Relaxed structures from a DFT study of Si at the Σ9 (221)[1-10] symmetric tilt grain boundary in fcc Rh

They can include metastable forms and reference structures, such as a clean host or a free molecule. Learned potentials proposed many of the starting structures, and made any amorphous part.

A periodic cell (Rh151Si), relaxed in r2SCAN with the first 24 atoms held:
152
Lattice="5.3749 8.0623 0 -5.3749 8.0623 0 0 0 24.6096" pbc="T T T"
Rh 0.672 2.05 0.546
Rh -2.016 10.112 0.546
Rh 0.672 10.112 0.546
Rh 3.359 10.112 0.546
Rh -0.672 4.211 1.101
Rh 2.016 4.21 1.101
Rh -0.672 12.273 1.101
Rh 2.016 12.273 1.101
Rh -2.016 6.545 1.684
Rh 0.672 6.545 1.684
Rh 3.359 6.545 1.684
Rh 0.672 14.607 1.684
Rh -0.672 2.514 22.925
Rh -3.359 10.576 22.925
Rh -0.672 10.576 22.925
Rh 2.016 10.576 22.925
Rh -4.703 8.241 23.508
Rh -2.016 8.241 23.508
Rh 0.672 8.241 23.508
Rh 3.359 8.241 23.508
Rh -3.359 6.081 24.064
Rh -0.672 6.081 24.064
Rh 2.016 6.081 24.064
Rh -0.672 14.143 24.064
Rh -3.361 8.734 2.368
Rh -0.672 8.735 2.368
Rh 2.016 8.732 2.367
Rh 4.701 8.732 2.366
Rh 0.671 2.924 3.014
Rh -2.016 10.984 3.024
Rh 0.672 10.987 3.014
Rh 3.358 10.988 3.012
Rh -3.36 5.173 3.61
Rh -0.671 5.172 3.61
Rh 2.015 5.174 3.61
Rh -0.672 13.236 3.61
Rh -4.704 7.397 4.246
Rh -2.017 7.397 4.248
Rh 0.67 7.397 4.246
Rh 3.358 7.397 4.256
Rh -0.675 1.577 4.905
Rh -3.363 9.638 4.911
Rh -0.671 9.638 4.91
Rh 2.016 9.639 4.906
Rh -2.015 3.837 5.52
Rh 0.673 3.838 5.524
Rh -2.015 11.901 5.513
Rh 0.671 11.901 5.524
Rh -3.36 6.063 6.154
Rh -0.671 6.062 6.154
Rh 2.016 6.064 6.16
Rh -0.672 14.127 6.16
Rh -4.698 8.289 6.78
Rh -2.016 8.287 6.794
Rh 0.665 8.29 6.78
Rh 3.358 8.277 6.797
Rh -0.668 2.474 7.406
Rh -3.356 10.547 7.414
Rh -0.675 10.546 7.414
Rh 2.012 10.538 7.406
Rh -2.015 4.725 8.059
Rh 0.671 4.722 8.057
Rh -2.016 12.793 8.055
Rh 0.673 12.785 8.057
Rh 2.025 6.934 8.748
Rh -3.36 6.952 8.697
Rh -0.671 6.951 8.696
Rh -0.682 14.996 8.748
Rh 0.671 1.124 9.299
Rh -2.016 9.208 9.304
Rh 0.671 9.186 9.3
Rh 3.358 9.198 9.292
Rh -0.665 3.383 9.935
Rh 2.009 11.446 9.936
Rh 2.036 3.444 9.976
Rh -0.69 11.503 9.974
Si 3.361 5.595 10.542
Rh -2.015 5.57 10.617
Rh 0.666 5.57 10.607
Rh 0.678 13.632 10.607
Rh -3.365 7.906 11.216
Rh -0.668 7.905 11.215
Rh 2.028 7.919 11.234
Rh 4.688 7.915 11.23
Rh 0.671 2.004 11.758
Rh -2.016 10.066 11.762
Rh 0.67 10.067 11.759
Rh 3.359 10.087 11.754
Rh -3.372 5.999 12.841
Rh -0.664 5.999 12.842
Rh 2.046 5.954 12.782
Rh -0.707 14.015 12.781
Rh 0.669 3.843 13.415
Rh -2.018 3.856 13.416
Rh 0.672 11.907 13.415
Rh -2.017 11.871 13.46
Rh -0.675 1.496 13.975
Rh -3.363 9.552 13.976
Rh -0.675 9.553 13.978
Rh 2.013 9.558 13.974
Rh 3.357 7.369 14.633
Rh -4.709 7.376 14.656
Rh -2.017 7.375 14.664
Rh 0.674 7.376 14.655
Rh -3.364 5.135 15.317
Rh -0.669 5.135 15.316
Rh 2.017 5.135 15.306
Rh -0.675 13.197 15.306
Rh 0.67 2.882 15.912
Rh -2.017 10.936 15.925
Rh 0.671 10.944 15.911
Rh 3.357 10.945 15.911
Rh -3.365 8.715 16.54
Rh -0.667 8.715 16.54
Rh 2.018 8.719 16.538
Rh 4.698 8.719 16.538
Rh -2.017 6.485 17.208
Rh 0.673 6.486 17.204
Rh 3.358 6.485 17.196
Rh 0.669 14.548 17.205
Rh -0.674 4.225 17.819
Rh 2.013 4.225 17.819
Rh -0.675 12.287 17.818
Rh 2.012 12.287 17.819
Rh -2.017 10.064 18.447
Rh 0.669 2.005 18.45
Rh 0.672 10.067 18.45
Rh 3.358 10.069 18.452
Rh -3.36 7.852 19.09
Rh -0.672 7.852 19.09
Rh 2.016 7.852 19.086
Rh 4.702 7.851 19.086
Rh -2.018 5.592 19.702
Rh 0.67 5.592 19.7
Rh 3.357 5.592 19.698
Rh 0.669 13.655 19.701
Rh -0.674 3.353 20.361
Rh 2.012 3.352 20.359
Rh -0.673 11.413 20.359
Rh 2.013 11.415 20.361
Rh 0.67 1.131 20.997
Rh -2.017 9.193 20.997
Rh 0.671 9.193 20.997
Rh 3.358 9.192 20.996
Rh -3.361 6.946 21.595
Rh -0.673 6.946 21.595
Rh 2.014 6.946 21.593
Rh -0.673 15.008 21.594
Rh -2.017 4.697 22.243
Rh 0.67 4.698 22.241
Rh -2.017 12.76 22.24
Rh 0.67 12.76 22.241

A periodic cell (Rh151Si), relaxed in r2SCAN with the first 24 atoms held:
152
Lattice="5.3749 8.0623 0 -5.3749 8.0623 0 0 0 24.6096" pbc="T T T"
Rh 0.672 2.05 0.546
Rh -2.016 10.112 0.546
Rh 0.672 10.112 0.546
Rh 3.359 10.112 0.546
Rh -0.672 4.211 1.101
Rh 2.016 4.21 1.101
Rh -0.672 12.273 1.101
Rh 2.016 12.273 1.101
Rh -2.016 6.545 1.684
Rh 0.672 6.545 1.684
Rh 3.359 6.545 1.684
Rh 0.672 14.607 1.684
Rh -0.672 2.514 22.925
Rh -3.359 10.576 22.925
Rh -0.672 10.576 22.925
Rh 2.016 10.576 22.925
Rh -4.703 8.241 23.508
Rh -2.016 8.241 23.508
Rh 0.672 8.241 23.508
Rh 3.359 8.241 23.508
Rh -3.359 6.081 24.064
Rh -0.672 6.081 24.064
Rh 2.016 6.081 24.064
Rh -0.672 14.143 24.064
Rh -3.361 8.73 2.365
Rh -0.673 8.73 2.364
Rh 2.013 8.73 2.367
Rh 4.702 8.729 2.366
Rh 0.67 2.918 3.012
Rh -2.016 10.982 3.017
Rh 0.671 10.981 3.012
Rh 3.358 10.982 3.013
Rh -3.362 5.165 3.615
Rh -0.671 5.165 3.614
Rh 2.016 5.169 3.608
Rh -0.674 13.232 3.609
Rh -2.017 7.389 4.239
Rh 0.666 7.394 4.25
Rh 3.357 7.392 4.248
Rh -4.702 7.394 4.251
Rh -0.671 1.57 4.907
Rh -3.357 9.635 4.908
Rh -0.676 9.635 4.909
Rh 2.012 9.633 4.907
Rh -2.015 3.834 5.522
Rh 0.667 3.834 5.511
Rh -2.016 11.893 5.519
Rh 0.677 11.898 5.511
Rh 2.011 6.05 6.156
Rh -3.356 6.056 6.158
Rh -0.677 6.055 6.157
Rh -0.669 14.111 6.157
Rh -4.706 8.272 6.787
Rh -2.017 8.289 6.824
Rh 0.671 8.271 6.787
Rh 3.358 8.271 6.793
Rh -0.67 2.467 7.402
Rh -3.351 10.527 7.424
Rh -0.68 10.527 7.423
Rh 2.014 10.53 7.402
Rh -2.017 4.709 8.061
Rh 0.672 4.7 8.053
Rh -2.017 12.777 8.058
Rh 0.669 12.762 8.053
Rh -0.685 6.948 8.703
Rh 2.008 6.928 8.704
Rh -3.347 6.951 8.705
Rh -0.666 14.99 8.705
Si -2.014 9.166 9.229
Rh 0.706 1.115 9.294
Rh 0.636 9.177 9.294
Rh 3.359 9.175 9.294
Rh 2.025 3.35 9.929
Rh -0.668 3.367 9.93
Rh -0.683 11.41 9.927
Rh 2.01 11.43 9.93
Rh -2.016 5.542 10.63
Rh 0.674 5.55 10.624
Rh 3.358 5.548 10.625
Rh 0.668 13.613 10.624
Rh -3.349 7.888 11.176
Rh -0.685 7.889 11.176
Rh 2.013 7.891 11.205
Rh 4.703 7.891 11.204
Rh -2.018 10.02 11.7
Rh 0.671 1.982 11.756
Rh 0.668 10.045 11.756
Rh 3.357 10.048 11.751
Rh -3.366 6.018 12.848
Rh -0.671 6.018 12.847
Rh 2.015 6.015 12.848
Rh -0.676 14.077 12.848
Rh -2.016 3.867 13.389
Rh 0.673 3.855 13.401
Rh -2.016 11.904 13.387
Rh 0.668 11.918 13.401
Rh -0.675 1.521 13.979
Rh -3.357 9.581 13.978
Rh -0.682 9.581 13.978
Rh 2.011 9.582 13.978
Rh -4.707 7.396 14.666
Rh -2.017 7.395 14.664
Rh 0.673 7.397 14.665
Rh 3.358 7.397 14.665
Rh -3.362 5.145 15.313
Rh -0.671 5.145 15.312
Rh 2.017 5.143 15.312
Rh -0.675 13.205 15.312
Rh 0.671 2.898 15.91
Rh -2.017 10.958 15.903
Rh 0.671 10.96 15.91
Rh 3.358 10.961 15.908
Rh -3.36 8.736 16.544
Rh -0.672 8.736 16.544
Rh 2.015 8.737 16.544
Rh 4.703 8.737 16.544
Rh -2.016 6.496 17.203
Rh 0.672 6.496 17.204
Rh 3.359 6.495 17.205
Rh 0.67 14.558 17.204
Rh -0.674 4.235 17.818
Rh 2.014 4.234 17.818
Rh -0.675 12.296 17.819
Rh 2.013 12.297 17.818
Rh 0.671 2.017 18.453
Rh -2.017 10.079 18.452
Rh 0.671 10.079 18.453
Rh 3.358 10.079 18.453
Rh -3.359 7.86 19.086
Rh -0.672 7.86 19.086
Rh 2.016 7.86 19.087
Rh 4.703 7.86 19.087
Rh -2.017 5.599 19.701
Rh 0.67 5.599 19.701
Rh 3.357 5.599 19.701
Rh 0.67 13.661 19.701
Rh -0.674 3.36 20.362
Rh 2.014 3.36 20.362
Rh -0.674 11.422 20.362
Rh 2.013 11.422 20.362
Rh 0.671 1.135 20.996
Rh -2.017 9.198 20.995
Rh 0.671 9.197 20.996
Rh 3.358 9.198 20.996
Rh 2.015 6.95 21.594
Rh -3.361 6.95 21.594
Rh -0.673 6.95 21.594
Rh -0.673 15.012 21.595
Rh -2.017 4.701 22.243
Rh 0.67 4.699 22.243
Rh -2.017 12.762 22.243
Rh 0.67 12.762 22.243

A slab (Rh151Si, net moment 7 μB), relaxed in r2SCAN with the first 24 atoms held:
152
Lattice="5.3749 8.0623 0 -5.3749 8.0623 0 0 0 36.47" pbc="T T F"
Rh -0.674 2.498 16.539
Rh -3.361 10.56 16.539
Rh -0.673 10.56 16.539
Rh 2.014 10.56 16.539
Rh -4.705 8.234 17.149
Rh -2.017 8.234 17.149
Rh 0.67 8.234 17.149
Rh 3.358 8.234 17.149
Rh -3.361 6.07 17.683
Rh -0.674 6.07 17.683
Rh 2.014 6.069 17.683
Rh -0.673 14.132 17.683
Rh 0.67 2.067 18.78
Rh -2.017 10.13 18.78
Rh 0.67 10.13 18.78
Rh 3.358 10.13 18.78
Rh -0.674 4.225 19.342
Rh 2.014 4.225 19.342
Rh -0.673 12.287 19.342
Rh 2.014 12.287 19.342
Rh -2.017 6.571 19.915
Rh 0.67 6.571 19.915
Rh 3.358 6.571 19.915
Rh 0.67 14.633 19.915
Rh -3.365 5.971 6.5
Rh -0.677 5.971 6.501
Rh 2.01 5.971 6.501
Rh -0.677 14.033 6.501
Rh -2.021 3.79 7.076
Rh 0.666 3.79 7.076
Rh -2.021 11.853 7.076
Rh 0.666 11.852 7.076
Rh -0.677 1.584 7.682
Rh -3.365 9.647 7.683
Rh -0.677 9.646 7.683
Rh 2.01 9.647 7.682
Rh -4.706 7.411 8.237
Rh -2.019 7.411 8.237
Rh 0.668 7.411 8.237
Rh 3.356 7.411 8.237
Rh -3.36 5.15 8.934
Rh -0.673 5.15 8.934
Rh 2.014 5.15 8.934
Rh -0.673 13.212 8.934
Rh 0.671 2.882 9.569
Rh -2.016 10.944 9.569
Rh 0.671 10.944 9.569
Rh 3.359 10.944 9.569
Rh -3.36 8.699 10.166
Rh -0.673 8.699 10.166
Rh 2.014 8.699 10.166
Rh 4.702 8.699 10.166
Rh -2.017 6.474 10.823
Rh 0.67 6.474 10.823
Rh 3.357 6.474 10.823
Rh 0.67 14.536 10.823
Rh -0.675 4.231 11.431
Rh 2.012 4.231 11.431
Rh -0.675 12.294 11.431
Rh 2.013 12.294 11.431
Rh 0.669 2.007 12.082
Rh -2.018 10.069 12.082
Rh 0.669 10.069 12.082
Rh 3.357 10.069 12.081
Rh -3.361 7.854 12.704
Rh -0.674 7.854 12.704
Rh 2.014 7.854 12.704
Rh 4.701 7.854 12.704
Rh -2.018 5.595 13.331
Rh 0.67 5.595 13.331
Rh 3.357 5.595 13.331
Rh 0.67 13.658 13.331
Rh -0.675 3.347 13.989
Rh 2.012 3.348 13.989
Rh -0.675 11.41 13.989
Rh 2.012 11.41 13.989
Rh 0.669 1.122 14.62
Rh -2.019 9.185 14.62
Rh 0.669 9.184 14.62
Rh 3.356 9.184 14.62
Rh -3.363 6.948 15.224
Rh -0.675 6.948 15.224
Rh 2.012 6.948 15.224
Rh -0.675 15.011 15.224
Rh -2.019 4.691 15.861
Rh 0.669 4.69 15.861
Rh -2.019 12.753 15.862
Rh 0.668 12.753 15.861
Rh -3.364 8.755 20.607
Rh -0.673 8.754 20.607
Rh 2.012 8.752 20.607
Rh 4.7 8.753 20.607
Rh 0.668 2.943 21.25
Rh -2.019 11.007 21.251
Rh 0.669 11.005 21.25
Rh 3.356 11.004 21.25
Rh -3.361 5.187 21.844
Rh -0.675 5.187 21.845
Rh 2.014 5.187 21.85
Rh -0.676 13.249 21.849
Rh -4.707 7.409 22.48
Rh -2.019 7.404 22.478
Rh 0.669 7.409 22.48
Rh 3.356 7.412 22.48
Rh -0.674 1.593 23.143
Rh -3.363 9.657 23.136
Rh -0.673 9.657 23.136
Rh 2.013 9.655 23.143
Rh -2.017 3.851 23.765
Rh 0.672 3.852 23.762
Rh -2.017 11.916 23.771
Rh 0.668 11.914 23.762
Rh -3.367 6.059 24.392
Rh -0.67 6.06 24.391
Rh 2.014 6.074 24.386
Rh -0.677 14.135 24.386
Rh -4.703 8.295 25.042
Rh -2.018 8.271 24.98
Rh 0.666 8.295 25.043
Rh 3.356 8.295 25.041
Rh -3.36 10.536 25.642
Rh -0.675 10.535 25.644
Rh -0.672 2.478 25.651
Rh 2.013 10.541 25.651
Rh -2.016 4.701 26.319
Rh 0.665 4.707 26.294
Rh -2.017 12.767 26.308
Rh 0.676 12.769 26.294
Rh -3.357 6.95 26.904
Rh -0.676 6.949 26.903
Rh 2.011 6.946 26.904
Rh -0.668 15.008 26.904
Rh 0.673 1.16 27.544
Rh -2.018 9.204 27.494
Rh 0.668 9.222 27.546
Rh 3.358 9.217 27.542
Rh -0.658 3.404 28.243
Rh 2.031 3.42 28.249
Rh 1.998 11.467 28.244
Rh -0.694 11.483 28.251
Rh 0.675 5.641 28.793
Rh -2.02 5.655 28.793
Rh 3.355 5.671 28.786
Rh 0.66 13.704 28.794
Rh -3.357 7.858 29.398
Rh -0.683 7.856 29.397
Rh 1.994 7.875 29.403
Rh 4.713 7.875 29.402
Si -2.016 9.961 29.756
Rh 0.743 1.986 30
Rh 0.595 10.048 29.999
Rh 3.355 10.042 29.976

A slab (Rh151Si, net moment 5.5 μB), relaxed in r2SCAN with the first 24 atoms held:
152
Lattice="5.3749 8.0623 0 -5.3749 8.0623 0 0 0 36.47" pbc="T T F"
Rh -0.674 2.498 16.539
Rh -3.361 10.56 16.539
Rh -0.673 10.56 16.539
Rh 2.014 10.56 16.539
Rh -4.705 8.234 17.149
Rh -2.017 8.234 17.149
Rh 0.67 8.234 17.149
Rh 3.358 8.234 17.149
Rh -3.361 6.07 17.683
Rh -0.674 6.07 17.683
Rh 2.014 6.069 17.683
Rh -0.673 14.132 17.683
Rh 0.67 2.067 18.78
Rh -2.017 10.13 18.78
Rh 0.67 10.13 18.78
Rh 3.358 10.13 18.78
Rh -0.674 4.225 19.342
Rh 2.014 4.225 19.342
Rh -0.673 12.287 19.342
Rh 2.014 12.287 19.342
Rh -2.017 6.571 19.915
Rh 0.67 6.571 19.915
Rh 3.358 6.571 19.915
Rh 0.67 14.633 19.915
Rh -3.365 5.971 6.501
Rh -0.677 5.971 6.501
Rh 2.01 5.971 6.501
Rh -0.677 14.033 6.501
Rh -2.021 3.79 7.076
Rh 0.667 3.79 7.076
Rh -2.021 11.852 7.076
Rh 0.667 11.852 7.076
Rh -0.677 1.584 7.682
Rh -3.364 9.646 7.683
Rh -0.677 9.646 7.682
Rh 2.01 9.646 7.683
Rh -4.706 7.411 8.237
Rh -2.019 7.411 8.237
Rh 0.669 7.411 8.237
Rh 3.356 7.411 8.237
Rh -3.36 5.149 8.934
Rh -0.673 5.149 8.934
Rh 2.015 5.149 8.934
Rh -0.673 13.212 8.934
Rh 0.671 2.881 9.569
Rh -2.016 10.944 9.569
Rh 0.671 10.944 9.569
Rh 3.359 10.944 9.569
Rh -3.36 8.699 10.166
Rh -0.673 8.699 10.166
Rh 2.015 8.699 10.166
Rh 4.702 8.699 10.166
Rh -2.017 6.474 10.823
Rh 0.67 6.474 10.823
Rh 3.358 6.473 10.823
Rh 0.67 14.536 10.823
Rh -0.675 4.231 11.431
Rh 2.013 4.231 11.431
Rh -0.675 12.293 11.431
Rh 2.013 12.293 11.431
Rh 0.669 2.007 12.082
Rh -2.018 10.069 12.082
Rh 0.669 10.069 12.082
Rh 3.357 10.069 12.082
Rh -3.361 7.854 12.704
Rh -0.673 7.854 12.704
Rh 2.014 7.854 12.704
Rh 4.701 7.854 12.704
Rh -2.018 5.595 13.331
Rh 0.67 5.595 13.331
Rh 3.357 5.595 13.331
Rh 0.67 13.657 13.331
Rh -0.675 3.347 13.989
Rh 2.012 3.347 13.989
Rh -0.675 11.41 13.989
Rh 2.013 11.41 13.989
Rh 0.669 1.122 14.62
Rh -2.018 9.184 14.62
Rh 0.669 9.184 14.62
Rh 3.357 9.184 14.62
Rh -3.363 6.948 15.224
Rh -0.675 6.948 15.224
Rh 2.012 6.948 15.224
Rh -0.675 15.01 15.224
Rh -2.019 4.691 15.861
Rh 0.669 4.691 15.861
Rh -2.019 12.753 15.861
Rh 0.669 12.753 15.861
Rh -3.362 8.752 20.605
Rh -0.675 8.752 20.609
Rh 2.012 8.753 20.605
Rh 4.7 8.752 20.609
Rh 0.668 2.941 21.25
Rh 3.357 11.003 21.25
Rh -2.019 11.003 21.251
Rh 0.669 11.003 21.252
Rh -3.361 5.186 21.845
Rh -0.674 5.185 21.847
Rh 2.012 5.185 21.846
Rh -0.674 13.244 21.853
Rh -4.705 7.406 22.479
Rh -2.019 7.407 22.478
Rh 0.669 7.407 22.478
Rh 3.355 7.406 22.479
Rh -0.674 1.585 23.143
Rh -3.361 9.649 23.136
Rh 2.012 9.649 23.137
Rh -0.674 9.652 23.143
Rh 0.668 3.849 23.763
Rh -2.015 3.851 23.762
Rh -2.02 11.912 23.77
Rh 0.673 11.912 23.768
Rh -3.362 6.064 24.387
Rh -0.674 6.065 24.384
Rh 2.014 6.063 24.387
Rh -0.674 14.123 24.37
Rh -4.702 8.288 25.037
Rh -2.018 8.292 25.04
Rh 0.669 8.291 25.041
Rh 3.352 8.287 25.035
Rh -0.674 2.468 25.642
Rh -3.346 10.546 25.628
Rh 1.999 10.548 25.627
Rh -0.673 10.541 25.659
Rh -2.019 4.688 26.305
Rh 0.674 4.688 26.306
Rh -2.01 12.768 26.318
Rh 0.666 12.768 26.318
Rh -3.354 6.934 26.897
Rh -0.672 6.936 26.897
Rh 2.008 6.933 26.898
Rh -0.673 15.034 26.928
Rh 0.672 1.147 27.525
Rh -2.016 9.214 27.534
Rh 0.671 9.214 27.534
Rh 3.356 9.209 27.523
Rh -0.675 3.39 28.236
Rh 2.008 3.398 28.25
Rh -0.674 11.482 28.255
Rh 2.018 11.461 28.25
Rh -2.025 5.625 28.784
Rh 0.671 5.625 28.782
Rh 3.36 5.688 28.819
Rh 0.662 13.747 28.818
Si 4.699 7.877 29.26
Rh -3.338 7.834 29.389
Rh -0.677 7.835 29.394
Rh 1.984 7.832 29.389
Rh 0.617 1.846 29.974
Rh 3.402 9.912 29.972
Rh -2.027 10.015 29.972
Rh 0.677 10.015 29.972

A slab (Rh152Si, net moment 5.5 μB), relaxed in r2SCAN with the first 24 atoms held:
153
Lattice="5.3749 8.0623 0 -5.3749 8.0623 0 0 0 36.47" pbc="T T F"
Rh -0.674 2.498 16.539
Rh -3.361 10.56 16.539
Rh -0.673 10.56 16.539
Rh 2.014 10.56 16.539
Rh -4.705 8.234 17.149
Rh -2.017 8.234 17.149
Rh 0.67 8.234 17.149
Rh 3.358 8.234 17.149
Rh -3.361 6.07 17.683
Rh -0.674 6.07 17.683
Rh 2.014 6.069 17.683
Rh -0.673 14.132 17.683
Rh 0.67 2.067 18.78
Rh -2.017 10.13 18.78
Rh 0.67 10.13 18.78
Rh 3.358 10.13 18.78
Rh -0.674 4.225 19.342
Rh 2.014 4.225 19.342
Rh -0.673 12.287 19.342
Rh 2.014 12.287 19.342
Rh -2.017 6.571 19.915
Rh 0.67 6.571 19.915
Rh 3.358 6.571 19.915
Rh 0.67 14.633 19.915
Si -4.703 8.112 6.179
Rh -0.679 5.984 6.502
Rh 2.017 5.983 6.503
Rh -3.356 6.063 6.46
Rh -0.68 14.128 6.458
Rh 0.669 3.809 7.05
Rh -2.016 3.788 7.068
Rh -2.021 11.852 7.07
Rh 0.669 11.905 7.062
Rh -0.675 1.554 7.561
Rh -3.359 9.616 7.557
Rh -0.672 9.661 7.675
Rh 2.013 9.661 7.675
Rh 0.671 7.421 8.241
Rh -1.984 7.416 8.254
Rh 3.324 7.413 8.256
Rh -4.705 7.373 8.365
Rh -3.351 5.143 8.932
Rh -0.668 5.136 8.926
Rh 2.012 5.136 8.928
Rh -0.679 13.206 8.931
Rh 0.672 2.861 9.538
Rh -2.02 10.943 9.561
Rh 3.364 10.944 9.561
Rh 0.673 10.957 9.555
Rh -3.355 8.704 10.175
Rh -0.672 8.714 10.168
Rh 2.015 8.713 10.168
Rh 4.697 8.705 10.175
Rh -2.014 6.474 10.815
Rh 0.671 6.473 10.819
Rh 3.356 6.474 10.816
Rh 0.671 14.518 10.873
Rh -0.672 4.227 11.423
Rh 2.011 4.226 11.424
Rh -0.674 12.293 11.441
Rh 2.014 12.293 11.443
Rh 0.67 2.006 12.072
Rh -2.016 10.071 12.08
Rh 0.67 10.072 12.084
Rh 3.356 10.072 12.08
Rh -3.358 7.852 12.708
Rh -0.672 7.856 12.704
Rh 2.013 7.856 12.704
Rh 4.7 7.852 12.708
Rh -2.01 5.592 13.328
Rh 0.671 5.595 13.327
Rh 3.351 5.592 13.327
Rh 0.67 13.644 13.343
Rh -0.673 3.346 13.985
Rh 2.011 3.345 13.986
Rh -0.677 11.411 13.992
Rh 2.014 11.411 13.992
Rh 0.669 1.122 14.619
Rh -2.018 9.184 14.622
Rh 0.669 9.185 14.622
Rh 3.357 9.184 14.622
Rh -3.362 6.945 15.219
Rh -0.675 6.947 15.223
Rh 2.013 6.947 15.223
Rh -0.675 15.008 15.219
Rh -2.016 4.69 15.864
Rh 0.669 4.69 15.86
Rh -2.021 12.752 15.864
Rh 0.67 12.753 15.866
Rh -3.362 8.755 20.608
Rh -0.675 8.755 20.608
Rh 2.013 8.755 20.608
Rh 4.7 8.755 20.608
Rh 0.669 2.946 21.251
Rh -2.018 11.008 21.251
Rh 0.669 11.008 21.251
Rh 3.356 11.008 21.251
Rh -3.361 5.19 21.848
Rh -0.674 5.189 21.848
Rh 2.014 5.19 21.848
Rh -0.674 13.252 21.848
Rh -4.706 7.412 22.48
Rh -2.018 7.412 22.479
Rh 0.669 7.412 22.479
Rh 3.357 7.412 22.48
Rh -0.673 1.595 23.141
Rh -3.361 9.657 23.141
Rh -0.673 9.657 23.141
Rh 2.014 9.657 23.141
Rh -2.016 3.857 23.765
Rh 0.671 3.857 23.765
Rh -2.016 11.919 23.765
Rh 0.671 11.919 23.765
Rh -3.361 6.072 24.387
Rh -0.673 6.072 24.387
Rh 2.014 6.072 24.387
Rh -0.673 14.134 24.387
Rh -4.705 8.295 25.04
Rh -2.018 8.295 25.04
Rh 0.67 8.295 25.04
Rh 3.357 8.295 25.04
Rh -0.672 2.477 25.646
Rh -3.36 10.539 25.646
Rh -0.672 10.539 25.646
Rh 2.015 10.539 25.646
Rh -2.015 4.703 26.303
Rh 0.672 4.703 26.303
Rh -2.015 12.765 26.303
Rh 0.672 12.765 26.303
Rh -3.358 6.946 26.901
Rh -0.671 6.946 26.902
Rh 2.016 6.946 26.902
Rh -0.671 15.008 26.902
Rh 0.672 1.153 27.535
Rh -2.015 9.215 27.535
Rh 0.672 9.215 27.535
Rh 3.36 9.215 27.536
Rh -0.673 3.415 28.232
Rh 2.014 3.415 28.232
Rh -0.674 11.477 28.232
Rh 2.014 11.477 28.232
Rh -2.019 5.65 28.787
Rh 0.668 5.65 28.787
Rh 3.356 5.65 28.787
Rh 0.668 13.712 28.787
Rh -3.363 7.856 29.393
Rh -0.675 7.856 29.393
Rh 2.012 7.856 29.393
Rh 4.699 7.856 29.393
Rh 0.668 1.975 29.968
Rh -2.019 10.037 29.968
Rh 0.668 10.037 29.967
Rh 3.356 10.037 29.968
